Relaxed crystal structures

Ba2Sc2Te5 (Immm), relaxed in r2SCAN:
{"group": "Immm", "cell": {"a": 4.356, "b": 13.458, "c": 20.821}, "sites": [["Ba", "4g", 0, 0.339, 0], ["Ba", "4i", 0, 0, 0.0945], ["Sc", "8l", 0, 0.1345, 0.2893], ["Te", "4h", 0, 0.3538, 0.5], ["Te", "4i", 0, 0, 0.4006], ["Te", "4j", 0.5, 0, 0.2316], ["Te", "8l", 0, 0.2427, 0.1661]]}

Ba2Sc2Te5 (Cmc21), relaxed in r2SCAN:
{"group": "Cmc2_1", "cell": {"a": 4.573, "b": 19.847, "c": 14.34}, "sites": [["Ba", "4a", 0, 0.1315, 0.162], ["Ba", "4a", 0, 0.8841, 0.2944], ["Sc", "4a", 0, 0.7888, -0.0503], ["Sc", "4a", 0, 0.4389, 0.0352], ["Te", "4a", 0, 0.3064, 0.0955], ["Te", "4a", 0, 0.2889, 0.8182], ["Te", "4a", 0, 0.9443, -0.0751], ["Te", "4a", 0, 0.6463, 0.9743], ["Te", "4a", 0, 0.5019, 0.204]]}

Ba2Sc2Te5 (Cmcm), relaxed in r2SCAN:
{"group": "Cmcm", "cell": {"a": 4.4, "b": 15.44, "c": 18.701}, "sites": [["Ba", "4a", 0, 0, 0], ["Ba", "4c", 0, 0.5186, 0.25], ["Sc", "8f", 0, 0.2693, 0.109], ["Te", "4c", 0, 0.1907, 0.25], ["Te", "8f", 0, 0.8843, 0.1491], ["Te", "8f", 0, 0.6578, 0.0521]]}

Ba2Sc2Te5 (Pnma), relaxed in r2SCAN:
{"group": "Pnma", "cell": {"a": 18.804, "b": 4.4, "c": 14.702}, "sites": [["Ba", "4c", 0.1113, 0.25, 0.0948], ["Ba", "4c", 0.9903, 0.25, 0.3215], ["Sc", "4c", 0.3048, 0.75, 0.3098], ["Sc", "4c", 0.1717, 0.75, 0.4821], ["Te", "4c", 0.1425, 0.75, 0.2899], ["Te", "4c", 0.2852, 0.25, 0.4559], ["Te", "4c", 0.3002, 0.25, 0.1832], ["Te", "4c", 0.4566, 0.75, 0.3624], ["Te", "4c", 0.0819, 0.25, 0.5223]]}

Sr2Sc2O5 (Pnma), relaxed in r2SCAN:
{"group": "Pnma", "cell": {"a": 13.781, "b": 3.24, "c": 10.793}, "sites": [["Sr", "4c", 0.1058, 0.25, 0.0834], ["Sr", "4c", 1.0034, 0.25, 0.3278], ["Sc", "4c", 0.3065, 0.75, 0.2982], ["Sc", "4c", 0.1706, 0.75, 0.4956], ["O", "4c", 0.1485, 0.75, 0.3053], ["O", "4c", 0.2851, 0.25, 0.4604], ["O", "4c", 0.3052, 0.25, 0.1878], ["O", "4c", 0.458, 0.75, 0.3547], ["O", "4c", 0.0844, 0.25, 0.5307]]}

Sr2Sc2O5 (Immm), relaxed in r2SCAN:
{"group": "Immm", "cell": {"a": 3.224, "b": 9.806, "c": 15.379}, "sites": [["Sr", "4g", 0, 0.3292, 0], ["Sr", "4i", 0, 0, 0.0988], ["Sc", "8l", 0, 0.141, 0.2985], ["O", "4h", 0, 0.3536, 0.5], ["O", "4i", 0, 0, 0.3998], ["O", "4j", 0.5, 0, 0.2433], ["O", "8l", 0, 0.2402, 0.1731]]}

Ba2Sc2Te5 (Pnma), relaxed in r2SCAN:
{"group": "Pnma", "cell": {"a": 17.998, "b": 4.292, "c": 16.158}, "sites": [["Ba", "4c", 0.1464, 0.25, 0.2335], ["Ba", "4c", 0.9347, 0.25, 0.3729], ["Sc", "4c", 0.9436, 0.25, 0.091], ["Sc", "4c", 0.7463, 0.75, 0.0255], ["Te", "4c", 0.9061, 0.75, 0.9749], ["Te", "4c", 0.9865, 0.75, 0.207], ["Te", "4c", 0.7929, 0.25, 0.1399], ["Te", "4c", 0.5969, 0.75, 0.087], ["Te", "4c", 0.7239, 0.25, 0.8944]]}

Ba2Sc2Te5 (C2/m), relaxed in r2SCAN:
{"group": "C2/m", "cell": {"a": 23.701, "b": 4.322, "c": 12.837, "beta": 96.92}, "sites": [["Ba", "4i", 0.4172, 0, 0.9905], ["Ba", "4i", 0.4941, 0, 0.3466], ["Sc", "4i", 0.772, 0, 0.1496], ["Sc", "4i", 0.3184, 0, 0.437], ["Te", "4i", 0.2639, 0, 0.6346], ["Te", "4i", 0.8059, 0, 0.9312], ["Te", "4i", 0.3502, 0, 0.2213], ["Te", "4i", 0.905, 0, 0.496], ["Te", "4i", 1.0077, 0, 0.1542]]}

Ba2Sc2Te5 (C2/m), relaxed in r2SCAN:
{"group": "C2/m", "cell": {"a": 13.769, "b": 4.421, "c": 10.284, "beta": 93.05}, "sites": [["Ba", "4i", 0.8956, 0, 0.3571], ["Sc", "4i", 0.6359, 0, 0.1002], ["Te", "2a", 0, 0, 0], ["Te", "4i", 0.2744, 0, 0.1513], ["Te", "4i", 0.6013, 0, 0.3702]]}

Ba2Sc2Te5 (C2/m), relaxed in r2SCAN:
{"group": "C2/m", "cell": {"a": 17.306, "b": 4.385, "c": 19.607, "beta": 117.75}, "sites": [["Ba", "4i", 0.6008, 0, 0.4591], ["Ba", "4i", 0.0264, 0, 0.1891], ["Sc", "4i", 0.7579, 0, 0.09], ["Sc", "4i", 0.2938, 0, 0.299], ["Te", "4i", 0.8111, 0, 0.6207], ["Te", "4i", 0.3181, 0, 0.8053], ["Te", "4i", 0.8546, 0, 0.0012], ["Te", "4i", 0.3753, 0, 0.1952], ["Te", "4i", 0.909, 0, 0.3927]]}

Sr2Sc2Te5 (Immm), relaxed in r2SCAN:
{"group": "Immm", "cell": {"a": 4.269, "b": 13.181, "c": 20.269}, "sites": [["Sr", "4g", 0, 0.3365, 0], ["Sr", "4i", 0, 0, 0.0928], ["Sc", "8l", 0, 0.1348, 0.2895], ["Te", "4h", 0, 0.3551, 0.5], ["Te", "4i", 0, 0, 0.405], ["Te", "4j", 0.5, 0, 0.2282], ["Te", "8l", 0, 0.2401, 0.1624]]}

Sr2Sc2Te5 (Pnma), relaxed in r2SCAN:
{"group": "Pnma", "cell": {"a": 17.566, "b": 4.216, "c": 15.817}, "sites": [["Sr", "4c", 0.1425, 0.25, 0.236], ["Sr", "4c", 0.936, 0.25, 0.374], ["Sc", "4c", 0.9408, 0.25, 0.0918], ["Sc", "4c", 0.7421, 0.75, 0.0219], ["Te", "4c", 0.9041, 0.75, 0.9708], ["Te", "4c", 0.9866, 0.75, 0.2106], ["Te", "4c", 0.7874, 0.25, 0.1419], ["Te", "4c", 0.5898, 0.75, 0.0849], ["Te", "4c", 0.7202, 0.25, 0.8871]]}
